Relaxed structures: amorphous SiO2/HfO2 with an oxide layer of 75% Ti and 25% Zr

Each slab has the added oxide between SiO2 below and HfO2 above. Learned potentials melted, quenched and relaxed it. DFT then relaxed only its middle, for up to 12 steps.

A slab (Hf24O112Si24Ti6Zr2), relaxed in r2SCAN:
168
Lattice="10.5 0 0 0 10.5 0 0 0 29" pbc="T T F"
O 0.84 8.941 5.197
O 9.098 7.178 5.44
O 5.346 7.885 5.516
O 3.725 9.862 5.46
O 8.989 4.465 5.702
O 6.382 10.398 5.651
O 1.665 0.791 5.764
O 8.192 1.866 5.857
O 2.261 3.598 5.928
O 4.191 5.452 5.893
O 6.791 5.821 5.917
Si 2.143 9.735 5.902
Si 9.937 8.491 5.976
Si 5.168 9.394 6.084
O 8.937 9.77 6.066
Si 8.383 5.905 6.186
Si 5.375 6.476 6.315
Si 7.77 0.373 6.365
Si 1.586 2.216 6.526
Si 9.028 3.075 6.554
O 0.037 2.566 6.732
Si 2.922 4.879 6.72
O 1.899 6.135 6.959
O 2.336 8.826 7.263
O 10.449 7.977 7.431
Si 1.474 7.513 7.739
O 5.347 9.317 7.713
O 8.534 5.994 7.811
O 2.355 1.893 7.913
O 5.153 6.781 7.912
O 7.542 0.557 7.96
O 8.458 3.424 8.052
O 3.437 4.273 8.151
Si 5.214 8.133 8.827
Si 8.52 4.809 8.922
Si 2.932 2.97 8.966
O 1.492 7.053 9.268
Si 7.903 0.64 9.549
O 4.201 2.286 9.656
O 9.943 4.904 9.677
O 3.907 8.137 9.743
O 6.458 8.191 9.789
O 1.87 3.524 10.042
O 6.562 1.225 10.147
O 9.097 1.673 10.14
O 7.427 5.009 10.086
O 8.341 9.751 10.305
Zr 1.203 5.398 10.352
Si 5.16 1.666 10.763
Si 7.353 8.658 11.032
Si 3.188 7.953 11.179
O 2.042 9.106 11.185
O 4.483 0.344 11.386
Si 9.941 1.728 11.492
O 2.675 6.459 11.534
Si 7.429 5.668 11.592
O 7.885 7.24 11.589
O 0.328 0.454 11.691
O 5.541 2.755 11.876
O 5.869 5.43 12.025
O 6.584 9.465 12.224
O 0.62 5.211 12.319
Si 0.962 9.566 12.267
O 4.236 8.387 12.355
O 10.392 8.365 12.537
Si 5.006 9.8 12.515
O 9.914 2.779 12.623
Si 5.166 4.097 12.657
O 8.422 4.964 12.659
O 3.558 4.222 12.751
Ti 2.222 5.303 13.364
Ti 9.91 4.564 13.698
O 1.475 9.679 13.807
O 4.701 10.499 13.928
O 5.784 3.942 14.148
O 2.111 7.014 14.157
Ti 0.46 8.117 14.307
O 1.167 4.393 14.531
O 9.88 6.413 14.53
O 6.84 6.287 14.974
Si 5.691 5.147 15.209
O 4.182 5.758 15.16
O 9.425 8.854 15.159
O 8.993 4.102 15.416
Ti 4.055 0.21 15.628
O 8.981 1.323 15.832
Zr 8.474 6.688 15.923
Hf 3.099 7.253 15.915
O 4.106 8.884 16.063
O 1.263 8.161 16.186
O 2.507 1.003 16.292
O 5.384 1.166 16.35
Si 9.035 2.841 16.439
Ti 8.821 10.036 16.375
O 6.034 4.529 16.647
O 7.613 8.434 16.686
O 10.421 2.998 17.397
O 10.232 10 17.618
O 7.929 2.813 17.7
O 2.334 6.425 17.779
O 10.191 6.417 17.769
Hf 1.39 1.268 17.909
O 7.561 6.252 17.94
O 5.003 6.597 17.943
O 2.363 3.152 18.033
O 7.759 10.448 17.962
Hf 6.147 1.273 18.179
Hf 1.028 4.736 18.218
Hf 6.223 8.197 18.24
Hf 0.936 8.252 18.17
O 2.208 9.877 18.244
O 5.237 9.913 18.213
Ti 6.06 4.902 18.405
O 5.41 3.122 18.492
O 10.08 1.322 19.482
Hf 8.854 2.928 19.535
Hf 8.861 6.439 19.455
Hf 3.567 6.56 19.525
O 9.898 8.293 19.543
Hf 8.956 10.151 19.523
Hf 3.699 3.023 19.576
O 10.005 4.635 19.566
Hf 3.688 9.969 19.582
O 4.718 1.224 19.74
O 4.677 4.903 19.817
O 2.24 1.327 19.861
O 7.441 4.696 19.906
O 2.108 4.857 19.93
O 2.09 8.055 19.943
O 4.7 8.198 19.867
O 7.427 8.204 19.864
O 7.502 1.326 19.997
O 3.306 2.998 21.616
O 8.555 3.009 21.608
O 3.308 6.504 21.615
O 8.558 6.495 21.608
O 3.304 10 21.616
O 8.552 9.997 21.607
O 0.78 3.002 21.802
O 6.028 3.002 21.803
O 0.783 6.503 21.807
O 6.031 6.501 21.8
O 0.778 10.002 21.802
O 6.027 10.002 21.803
Hf 1.897 1.252 22.098
Hf 7.144 1.252 22.091
Hf 1.9 4.752 22.098
Hf 7.151 4.751 22.093
Hf 1.899 8.253 22.1
Hf 7.147 8.252 22.09
Hf 4.566 3 23.198
Hf 9.813 3.001 23.192
Hf 4.568 6.5 23.196
Hf 9.812 6.499 23.194
Hf 4.562 10 23.199
Hf 9.811 10 23.191
O 3.271 1.25 23.57
O 0.461 1.251 23.62
O 5.714 1.251 23.623
O 8.521 1.253 23.556
O 0.465 4.749 23.622
O 3.277 4.753 23.568
O 5.718 4.75 23.621
O 8.524 4.753 23.569
O 5.716 8.25 23.619
O 8.522 8.249 23.56
O 0.463 8.253 23.623
O 3.274 8.253 23.572

A slab (Hf24O112Si24Ti6Zr2), relaxed in r2SCAN:
168
Lattice="10.5 0 0 0 10.5 0 0 0 29" pbc="T T F"
O 9.739 0.756 5.147
O 1.187 9.284 5.276
O 9.006 8.667 5.474
O 8.738 3.546 5.573
O 8.251 6.157 5.558
Si 10.173 9.781 5.733
O 2.245 6.961 5.933
O 3.973 8.956 5.876
O 6.047 0.08 5.992
Si 9.345 2.083 6.057
O 5.645 2.652 6.083
O 3.972 4.904 6.082
O 6.487 8.022 6.145
Si 2.411 8.58 6.148
Si 8.047 7.609 6.272
Si 8.325 4.835 6.495
O 3.032 2.526 6.601
Si 5.438 9.182 6.551
O 0.265 2.458 6.723
Si 4.377 3.445 6.715
Si 6.451 1.424 6.795
O 8.058 1.578 6.918
Si 2.793 5.747 6.862
O 1.712 4.614 7.333
O 6.914 4.845 7.342
Si 1.647 2.975 7.356
O 10.213 9.863 7.354
O 9.506 5.06 7.608
O 2.159 9.079 7.684
O 8.411 7.379 7.88
O 3.34 6.514 8.174
O 5.422 9.258 8.194
O 5.941 1.275 8.328
O 4.755 3.789 8.275
O 0.404 7.352 8.277
Si 0.667 8.96 8.298
Si 9.608 6.411 8.506
Si 6.05 4.673 8.723
O 1.731 2.239 8.785
Si 5.548 10.497 9.229
O 5.45 6.071 9.376
Si 3.882 6.37 9.674
O 0.432 9.364 9.778
O 7.01 4.295 10.001
O 9.661 5.991 10.046
O 10.416 3.432 10.119
O 4.312 0.44 10.242
Si 1.095 2.323 10.278
O 3.222 5.104 10.415
O 6.482 10.086 10.545
O 3.473 7.645 10.595
O 0.481 1.036 11.019
Si 10.111 4.749 10.996
O 2.22 2.882 11.295
Si 0.448 9.935 11.258
Si 7.366 5.055 11.433
O 7.489 6.688 11.512
Si 5.221 0.004 11.56
Si 2.434 4.442 11.642
O 0.959 5.135 11.811
O 8.826 4.484 11.922
O 1.865 9.436 11.882
Si 3.144 8.447 11.972
O 9.627 9.384 11.999
O 4.515 9.262 12.301
O 6.348 4.564 12.606
Zr 8.304 8.055 12.736
O 5.671 0.951 12.764
O 3.277 4.563 12.984
O 2.929 7.607 13.335
O 9.738 7.196 13.723
O 7.392 9.403 14.071
O 6.821 6.885 14.233
Ti 6.312 5.132 14.317
Ti 6.35 0.431 14.414
O 3.454 2.295 14.373
Si 3.386 3.931 14.462
O 7.067 1.873 14.998
Ti 3.089 8.352 15.008
O 3.249 10.221 15.039
O 4.73 4.618 15.077
O 2.07 4.251 15.322
O 9.533 2.436 15.418
Ti 10.315 7.055 15.422
O 7.534 4.575 15.545
Si 3.269 1.253 15.614
O 4.657 7.735 15.612
O 1.521 7.785 15.772
Hf 6.62 8.181 15.808
O 10.191 5.38 15.953
O 5.92 10.076 16.045
Ti 8.04 2.934 16.227
Zr 0.551 3.375 16.274
O 8.704 7.508 16.303
O 1.855 1.518 16.429
O 4.452 1.619 16.663
O 9.14 3.828 17.642
Hf 8.706 5.932 17.707
O 6.562 7.345 17.693
O 7.339 1.903 17.795
Hf 5.484 0.554 17.991
O 1.043 4.131 18.019
O 10.379 1.677 18.131
O 3.563 7.162 18.122
O 3.515 10.085 18.115
O 3.681 4.612 18.185
O 6.925 4.841 18.178
O 0.13 6.697 18.176
O 10.437 9.721 18.175
O 7.339 9.942 18.162
Hf 1.61 0.479 18.31
Hf 1.973 5.899 18.531
Hf 5.23 5.942 18.544
Ti 8.857 0.549 18.683
O 5.284 2.124 19.327
O 8.622 7.257 19.403
O 2.029 2.032 19.494
Hf 7.152 3.31 19.502
Hf 10.449 3.263 19.521
Hf 10.483 8.269 19.597
Hf 7.025 8.486 19.586
Hf 3.56 8.601 19.587
Hf 3.617 3.263 19.658
O 8.723 1.924 19.929
O 1.827 7.363 19.926
O 5.358 9.874 19.897
O 5.335 7.325 19.978
O 1.79 9.831 20.04
O 8.882 4.529 20.052
O 5.361 4.561 20.127
O 8.841 9.764 20.116
O 1.877 4.624 20.158
O 0.07 3.416 21.72
O 3.594 3.417 21.722
O 7.082 3.414 21.726
O 0.084 8.666 21.718
O 3.604 8.668 21.715
O 7.094 8.665 21.72
O 0.085 0.694 21.911
O 3.59 0.696 21.909
O 7.088 0.696 21.918
O 0.087 5.942 21.918
O 3.592 5.943 21.919
O 7.088 5.945 21.924
Hf 1.837 4.836 22.203
Hf 5.34 4.83 22.211
Hf 8.834 4.829 22.209
Hf 1.838 10.085 22.195
Hf 5.34 10.081 22.199
Hf 8.836 10.08 22.201
Hf 0.081 2.167 23.303
Hf 3.586 2.166 23.304
Hf 7.084 2.167 23.311
Hf 0.09 7.419 23.304
Hf 3.595 7.421 23.303
Hf 7.093 7.421 23.31
O 1.835 1.026 23.721
O 5.332 1.021 23.726
O 8.837 1.021 23.728
O 1.829 3.466 23.67
O 5.334 3.464 23.688
O 8.828 3.464 23.686
O 1.841 6.279 23.727
O 5.339 6.275 23.735
O 8.843 6.274 23.733
O 1.845 8.719 23.667
O 5.345 8.717 23.678
O 8.841 8.716 23.681

A slab (Hf24O112Si24Ti6Zr2), relaxed in r2SCAN:
168
Lattice="10.5 0 0 0 10.5 0 0 0 29" pbc="T T F"
O 8.508 2.124 5.331
O 8 7.351 5.342
O 0.157 7.94 5.299
O 2.84 7.321 5.381
O 0.565 1.267 5.486
O 5.411 6.386 5.546
O 2.162 9.77 5.495
O 5.884 2.443 5.571
O 3.276 1.653 5.702
O 7.429 4.682 5.699
O 9.048 9.944 5.697
Si 1.643 8.293 5.878
Si 9.2 8.319 5.948
Si 9.534 1 5.964
Si 7.337 3.072 6.005
Si 6.974 6.236 6.018
Si 1.981 0.748 6.111
Si 3.934 6.487 6.241
Si 4.66 1.943 6.521
O 3.195 5.057 6.466
O 4.979 0.571 7.336
O 1.437 8.235 7.475
O 9.583 1.3 7.568
O 7.467 2.858 7.613
O 4.41 3.12 7.61
O 7.012 6.582 7.619
O 9.196 7.953 7.551
O 4.149 7.168 7.682
O 1.915 0.639 7.756
Si 3.121 4.091 7.754
O 1.792 3.168 7.886
O 7.395 0.229 8.183
Si 8.22 1.629 8.371
Si 5.835 0.018 8.589
Si 8.152 7.243 8.579
Si 1.863 1.843 8.848
O 5.369 9.038 8.909
Si 1.34 8.335 9.048
O 3.199 4.924 9.138
Si 4.255 7.912 9.087
O 8.735 5.987 9.44
O 2.86 8.595 9.527
O 0.851 6.897 9.614
O 7.654 8.293 9.687
O 3.216 1.703 9.763
O 0.342 9.393 9.78
O 5.671 0.974 9.88
O 0.694 1.834 9.937
O 8.381 1.974 9.938
O 4.635 6.813 10.223
Si 3.663 5.548 10.556
Si 4.328 1.099 10.756
Si 8.716 5.617 11.022
Si 0.919 6.587 11.204
O 8.005 4.206 11.297
Si 7.658 8.335 11.312
Si 8.417 2.645 11.414
Si 10.484 9.385 11.381
O 4.01 10.141 11.36
O 4.334 4.431 11.473
O 2.392 6.023 11.465
Si 0.742 1.764 11.573
O 10.253 5.535 11.567
O 8.888 9.339 11.691
O 7.964 6.821 11.815
O 6.264 8.848 11.906
O 0.633 0.201 12.036
O 9.9 2.527 12.037
O 0.613 7.996 12.008
O 4.722 1.911 12.109
O 2.084 2.433 12.129
O 7.431 1.937 12.505
Si 4.861 9.388 12.516
Ti 3.575 3.365 12.744
O 3.826 8.318 13.083
Ti 6.053 1.76 13.636
O 5.313 10.424 13.726
O 2.69 4.128 14.049
O 4.622 6.022 13.991
O 5.215 3.324 14.076
O 1.571 6.335 14.186
Ti 3.318 7.167 14.406
Ti 0.132 7.265 14.876
O 8.819 7.017 15.084
O 0.847 8.853 15.071
O 3.162 0.434 15.418
Ti 4.812 4.825 15.363
O 6.583 1.373 15.45
O 0.229 3.468 15.746
Hf 1.78 4.636 15.742
O 3.697 8.453 15.748
O 6.546 8.678 15.67
Hf 5.036 10.057 15.862
O 0.126 0.755 16.005
O 6.281 5.535 16.067
Ti 1.64 10.28 16.06
O 3.365 6.068 16.186
O 3.604 3.55 16.268
O 0.541 6.414 16.479
Zr 7.455 7.209 16.469
Hf 6.869 2.059 17.331
Zr 0.136 2.235 17.309
O 5.006 0.977 17.485
O 1.993 1.149 17.682
O 8.674 2.996 17.706
Hf 3.562 7.628 17.724
O 1.733 9.04 17.672
O 5.076 9.01 17.72
O 1.695 3.725 17.778
O 8.892 8.334 17.796
O 5.53 3.42 17.896
Hf 3.575 2.493 18.001
Hf 0.241 7.493 18.201
O 7.286 0.6 18.603
O 7.407 5.695 18.595
O 4.77 6.412 18.612
O 2.07 6.625 18.751
O 10.315 0.61 18.943
O 10.22 5.84 19.151
Hf 8.751 4.385 19.289
Hf 5.628 4.864 19.305
Hf 8.733 9.799 19.284
Hf 5.239 10.149 19.315
Hf 1.815 10.335 19.34
Hf 1.596 4.819 19.425
O 3.573 0.957 19.607
O 3.537 3.814 19.665
O 3.492 8.881 19.721
O 0.075 3.43 19.823
O 0.107 8.741 19.838
O 7.088 3.443 19.922
O 6.951 8.941 19.887
O 1.792 4.722 21.465
O 5.289 4.729 21.462
O 8.791 4.723 21.46
O 1.793 9.97 21.464
O 5.29 9.977 21.46
O 8.787 9.973 21.461
O 1.79 2.193 21.657
O 5.289 2.2 21.655
O 8.791 2.196 21.657
O 1.79 7.443 21.658
O 8.79 7.446 21.651
O 5.29 7.45 21.661
Hf 0.041 3.31 21.946
Hf 3.539 3.313 21.946
Hf 7.04 3.314 21.943
Hf 0.041 8.559 21.943
Hf 3.538 8.562 21.948
Hf 7.041 8.564 21.944
Hf 1.789 0.723 23.048
Hf 5.289 0.727 23.045
Hf 8.789 0.725 23.046
Hf 1.789 5.973 23.05
Hf 5.289 5.977 23.049
Hf 8.789 5.976 23.044
O 0.04 4.68 23.417
O 3.541 4.681 23.421
O 7.04 4.682 23.417
O 0.038 9.929 23.415
O 3.541 9.931 23.421
O 7.04 9.932 23.419
O 0.04 1.871 23.475
O 3.539 1.873 23.472
O 7.039 1.874 23.47
O 0.037 7.122 23.472
O 3.538 7.123 23.476
O 7.043 7.124 23.471

A slab (Hf24O112Si24Ti6Zr2), relaxed in r2SCAN:
168
Lattice="10.5 0 0 0 10.5 0 0 0 29" pbc="T T F"
O 2.934 7.616 5.026
O 2.021 5.082 5.179
O 2.283 10.496 5.394
O 10.009 3.853 5.545
O 4.697 5.555 5.584
Si 3.159 6.142 5.71
O 1.854 2.555 5.799
O 7.084 4.106 5.8
Si 2.674 8.983 5.908
Si 1.091 3.98 5.978
O 6.705 0.15 6.158
Si 2.622 1.268 6.378
O 4.266 1.364 6.365
Si 8.585 3.684 6.391
O 9.384 10.019 6.354
Si 6.032 5.204 6.474
O 4.204 9.258 6.485
O 8.49 2.088 6.735
O 6.965 6.523 6.727
O 1.292 8.655 6.739
Si 5.177 0.056 6.765
Si 8.154 0.487 6.886
O 9.471 7.399 6.958
Si 10.236 8.835 7.15
O 2.877 6.383 7.297
O 1.141 4.42 7.544
O 8.774 4.814 7.571
Si 8.352 6.4 7.59
O 2.164 1.002 7.937
O 5.543 4.683 7.948
O 5.476 10.496 8.328
Si 2.068 5.465 8.36
O 8.065 0.122 8.464
O 10.206 9.215 8.731
O 5.143 2.533 9.071
O 8.079 6.766 9.101
O 3.259 4.634 9.201
Si 4.817 4.11 9.26
O 1.031 6.233 9.27
Si 2.159 1.048 9.621
Si 5.182 0.995 9.554
Si 9.046 10.03 9.572
O 3.682 0.841 10.131
O 1.469 2.369 10.367
O 1.422 10.359 10.441
Si 8.355 7.386 10.544
O 8.243 8.985 10.473
O 9.108 0.831 10.567
O 6.274 0.639 10.674
O 5.492 4.429 10.736
Si 0.89 6.793 10.768
O 1.954 7.977 10.852
O 9.847 7.078 11.06
Si 7.682 1.106 11.354
O 7.467 2.713 11.435
O 7.224 6.852 11.498
Si 1.91 9.372 11.657
O 1.348 5.729 11.863
Si 1.31 2.568 11.997
Si 6.306 3.708 11.96
O 3.403 9.581 12.274
O 2.499 3.585 12.592
O 7.804 0.297 12.738
O 10.473 3.205 12.707
O 1.936 1.277 12.794
O 0.911 9.202 12.906
O 5.226 2.952 13.005
O 7.072 4.654 13.051
Zr 6.622 6.847 13.346
O 5.46 8.454 13.441
Ti 3.497 2.107 13.486
Ti 1.33 5.003 13.481
Si 4.118 9.261 13.686
O 5.119 5.712 14.225
O 4.402 0.317 14.304
O 10.193 5.584 14.264
O 7.795 2.389 14.358
Ti 8.118 0.53 14.494
Hf 9.316 3.713 14.477
O 2.308 5.891 14.712
O 7.934 7.28 14.684
O 3.208 8.466 14.79
Hf 6.045 3.845 14.914
Zr 0.945 9.387 14.886
O 9.626 10.143 14.906
O 3.146 2.666 15.044
O 0.893 3.819 15.149
O 6.725 10.276 15.35
Si 5.358 0.562 15.705
O 7.745 4.685 15.664
Hf 4.079 6.61 15.721
O 1.676 0.437 15.811
O 5.598 2.134 15.85
O 9.824 2.259 15.944
Hf 0.907 5.588 16.33
O 0.608 7.851 16.262
Hf 1.537 2.317 16.38
O 4.796 4.641 16.41
Hf 7.569 6.673 16.514
O 5.719 7.326 16.502
O 4.681 10.438 17.011
O 2.614 6.319 17.25
O 8.269 0.746 17.439
O 9.627 6.012 17.39
O 8.38 8.299 17.431
Si 9.348 1.929 17.466
O 1.158 4.088 17.707
O 3.085 2.344 17.804
Ti 10.192 7.908 17.846
O 8.701 3.276 18.068
O 0.334 1.656 18.152
Hf 4.23 4.073 18.232
Hf 3.618 0.529 18.57
O 7.337 6.021 18.635
Ti 8.033 9.845 18.615
O 2.164 9.754 18.72
O 4.568 6.015 18.752
O 9.877 9.457 18.949
Ti 8.765 4.809 18.969
O 5.564 3.225 19.247
O 0.724 7.221 19.152
Hf 2.565 6.54 19.33
O 6.505 8.888 19.411
Hf 1.068 3.122 19.744
O 2.751 4.544 19.887
Hf 5.939 6.931 19.895
O 8.017 0.265 20.132
O 10.249 4.63 20.149
Hf 0.827 10.379 20.091
O 4.784 0.706 20.155
O 2.339 1.435 20.152
O 3.698 7.875 20.218
O 7.881 4.183 20.453
O 10.347 1.559 20.584
Hf 6.212 10.135 21.127
Hf 6.178 3.366 21.172
O 5.253 5.372 21.208
O 7.662 6.674 21.387
O 5.665 8.042 21.736
O 2.138 9.851 21.734
O 6.956 1.701 21.841
O 1.773 3.206 21.86
O 1.992 6.466 21.874
O 10.149 9.826 21.858
Hf 3.349 1.214 21.996
Hf 8.955 1.072 22.148
O 4.397 3.033 22.149
Hf 8.988 4.894 22.114
O 10.034 6.684 22.112
Hf 3.292 4.827 22.174
Hf 3.58 8.251 22.183
O 9.643 2.99 22.353
O 4.576 10.175 22.421
Hf 8.651 8.194 22.519
O 7.648 9.988 22.517
O 7.079 4.407 22.894
Hf 6.205 6.271 22.973
O 4.21 6.418 23.234
Hf 0.956 9.924 23.447
Hf 0.78 3.039 23.554
Hf 0.895 6.577 23.573
O 2.168 1.256 23.659
O 10.164 1.074 23.841
O 2.249 8.302 23.813
O 2.161 4.682 23.882
O 10.185 4.865 23.894
O 7.481 7.397 23.924
O 10.222 8.335 23.998

A slab (Hf24O112Si24Ti6Zr2), relaxed in r2SCAN:
168
Lattice="10.5 0 0 0 10.5 0 0 0 29" pbc="T T F"
O 0.076 7.246 5.17
O 2.615 6.814 5.346
O 7.717 6.801 5.699
O 5.443 2.107 5.837
O 3.907 4.44 5.751
O 1.752 9.341 5.812
O 6.523 4.466 5.888
Si 1.427 7.761 5.922
O 3.986 0.092 5.996
O 5.176 6.732 5.988
Si 9.23 7.217 6.099
Si 3.738 6.014 6.178
O 6.92 10.473 6.182
Si 5.208 3.607 6.314
O 9.103 8.836 6.285
Si 5.449 0.635 6.516
Si 6.545 5.991 6.455
Si 2.524 10.424 6.744
O 1.488 1.186 6.97
Si 8.323 10.082 6.953
O 9.539 5.99 7.143
O 9.348 0.839 7.155
O 10.342 3.313 7.184
O 1.266 7.563 7.538
Si 0.108 1.765 7.664
O 3.376 6.123 7.763
O 5.057 3.62 7.93
Si 10.142 4.735 7.964
O 5.37 0.556 8.135
O 6.45 5.825 8.106
O 2.964 9.984 8.262
O 7.96 9.428 8.379
Si 2.001 6.512 8.534
O 1.083 5.178 8.575
Si 5.653 4.68 8.993
Si 4.172 0.146 9.141
O 9.076 4.531 9.108
O 0.242 1.77 9.292
O 10.287 9.025 9.762
Si 8.633 9.093 9.822
O 6.701 3.911 9.947
O 4.538 5.336 10.014
O 2.137 7.123 9.993
O 4.53 9.299 10.019
O 3.937 1.34 10.211
Si 8.23 4.132 10.393
O 8.151 7.643 10.391
Si 10.381 2.203 10.823
O 8.866 2.759 10.921
Ti 0.947 8.194 10.885
O 8.269 10.219 10.918
O 0.933 3.366 11.331
O 8.387 5.268 11.502
Si 3.918 8.983 11.491
Si 4.359 5.79 11.558
Si 8.732 6.829 11.694
O 10.373 7.019 11.723
O 2.307 9.106 11.7
Si 4.239 1.398 11.831
O 4.316 7.403 11.845
O 10.361 0.971 11.862
O 5.486 2.384 12.193
Si 9.016 0.134 12.327
O 2.991 5.022 12.273
O 4.458 10.335 12.306
O 2.955 2.197 12.444
Si 2.084 3.557 12.443
O 5.573 5.11 12.376
O 7.874 0.948 13.147
O 8.117 7.276 13.091
Si 5.776 3.692 13.152
O 9.529 9.403 13.207
O 7.236 3.629 13.816
O 1.565 3.868 13.96
O 4.557 3.71 14.275
Ti 6.783 0.528 14.548
Ti 8.678 8.281 14.561
O 4.993 0.859 14.696
Hf 3.018 5.411 14.67
O 4.642 6.449 14.955
O 10 2.045 15.071
O 7.309 9.38 15.05
O 1.677 6.76 15.246
Zr 8.275 3.269 15.513
Ti 0.905 2.875 15.647
O 7.874 6.906 15.572
O 2.36 1.699 15.664
Zr 4.188 2.294 15.734
O 10.27 8.694 15.759
O 7.233 1.636 15.874
Si 1.212 8.02 16.146
O 2.94 4.233 16.24
O 10.037 4.224 16.245
Hf 6.133 6.426 16.199
O 6.623 4.444 16.333
O 2.561 8.933 16.432
O 0.781 7.744 17.731
O 5.58 7.813 17.668
O 4.698 2.698 17.761
O 1.168 2.788 17.793
O 8.277 2.91 17.887
O 4.806 5.356 18.02
O 4.686 10.363 18.035
O 8.169 0.054 18.086
O 8.178 8.176 18.073
Ti 2.988 9.544 18.108
O 1.251 10.431 18.127
O 1.298 5.277 18.207
O 8.231 5.394 18.198
Hf 2.995 4.162 18.3
Hf 10.004 4.162 18.303
Hf 9.905 9.339 18.281
Hf 6.559 4.1 18.354
Ti 6.644 9.244 18.506
O 3.079 7.99 19.165
Hf 4.711 1.401 19.471
Hf 1.232 1.497 19.472
Hf 8.248 1.52 19.475
Hf 1.261 6.785 19.499
Hf 4.828 6.814 19.466
Hf 8.302 6.821 19.579
O 6.447 2.612 19.711
O 2.987 2.681 19.679
O 10.004 2.682 19.737
O 10.045 8.022 19.814
O 6.456 0.13 19.933
O 2.995 0.177 19.937
O 9.97 0.182 19.925
O 6.504 8.059 19.94
O 3.088 5.534 19.956
O 6.462 5.466 19.971
O 10.027 5.496 19.98
O 8.253 1.347 21.638
O 1.256 1.352 21.64
O 4.747 1.351 21.64
O 1.259 6.599 21.621
O 4.742 6.6 21.622
O 8.252 6.593 21.619
O 1.254 4.07 21.833
O 4.754 4.071 21.833
O 8.254 4.065 21.824
O 1.257 9.324 21.823
O 4.752 9.324 21.823
O 8.254 9.32 21.817
Hf 3.004 5.187 22.112
Hf 6.505 5.181 22.107
Hf 10.004 5.181 22.107
Hf 3.004 10.443 22.12
Hf 6.504 10.437 22.115
Hf 10.006 10.437 22.116
Hf 1.254 2.6 23.227
Hf 4.754 2.601 23.227
Hf 8.254 2.598 23.223
Hf 1.256 7.847 23.208
Hf 4.752 7.849 23.208
Hf 8.255 7.846 23.203
O 3.003 1.305 23.603
O 6.504 1.302 23.593
O 10.004 1.3 23.595
O 3.004 3.749 23.646
O 6.507 3.747 23.645
O 10 3.745 23.645
O 10.005 6.55 23.575
O 3.003 6.554 23.586
O 6.502 6.553 23.573
O 3.004 8.997 23.64
O 6.506 8.993 23.635
O 10.003 8.99 23.633
